Relaxed structures: Li4SrBi2

In Li4SrBi2, a fraction x of the Sr atoms was replaced by Ca. Every composition used one cell of 14 atoms with 2 of these sites, and the atoms and the lattice relaxed.

Li4SrBi2 (C2/m), relaxed in PBEsol (GPAW):
{"group": "C2/m", "cell": {"a": 8.282, "b": 4.788, "c": 8.91, "beta": 108.06}, "sites": [["Bi", "4i", 0.2495, 0, 0.749], ["Li", "4i", 0.0698, 0.5, 0.7093], ["Li", "4i", 0.1365, 0, 0.4097], ["Sr", "2a", 0, 0, 0]]}

Li4SrBi2 (C2/m), relaxed in r2SCAN (VASP):
{"group": "C2/m", "cell": {"a": 8.309, "b": 4.807, "c": 9.017, "beta": 107.87}, "sites": [["Bi", "4i", 0.2488, 0, 0.7456], ["Li", "4i", 0.0713, 0.5, 0.7117], ["Li", "4i", 0.1353, 0, 0.4085], ["Sr", "2a", 0, 0, 0]]}

Li4SrBi2 (C2/m), relaxed in LDA (SIESTA):
{"group": "C2/m", "cell": {"a": 8.173, "b": 4.726, "c": 8.757, "beta": 108.14}, "sites": [["Bi", "4i", 0.2496, 0, 0.7494], ["Li", "4i", 0.0688, 0.5, 0.7066], ["Li", "4i", 0.1369, 0, 0.4104], ["Sr", "2a", 0, 0, 0]]}

Li8SrCaBi4 (P2/m), relaxed in LDA (SIESTA):
{"group": "P2/m", "cell": {"a": 8.147, "b": 4.705, "c": 8.603, "beta": 108.38}, "sites": [["Bi", "2m", 0.2489, 0, 0.7517], ["Bi", "2n", 0.2439, 0.5, 0.2407], ["Ca", "1a", 0, 0, 0], ["Li", "2m", 0.1324, 0, 0.4053], ["Li", "2m", 0.4268, 0, 0.2859], ["Li", "2n", 0.0722, 0.5, 0.7175], ["Li", "2n", 0.3597, 0.5, 0.5867], ["Sr", "1e", 0.5, 0.5, 0]]}

Li4CaBi2 (C2/m), relaxed in PBEsol (GPAW):
{"group": "C2/m", "cell": {"a": 8.219, "b": 4.752, "c": 8.579, "beta": 108.61}, "sites": [["Bi", "4i", 0.2461, 0.5, 0.2379], ["Ca", "2a", 0, 0, 0], ["Li", "4i", 0.0772, 0.5, 0.7315], ["Li", "4i", 0.1357, 0, 0.4076]]}
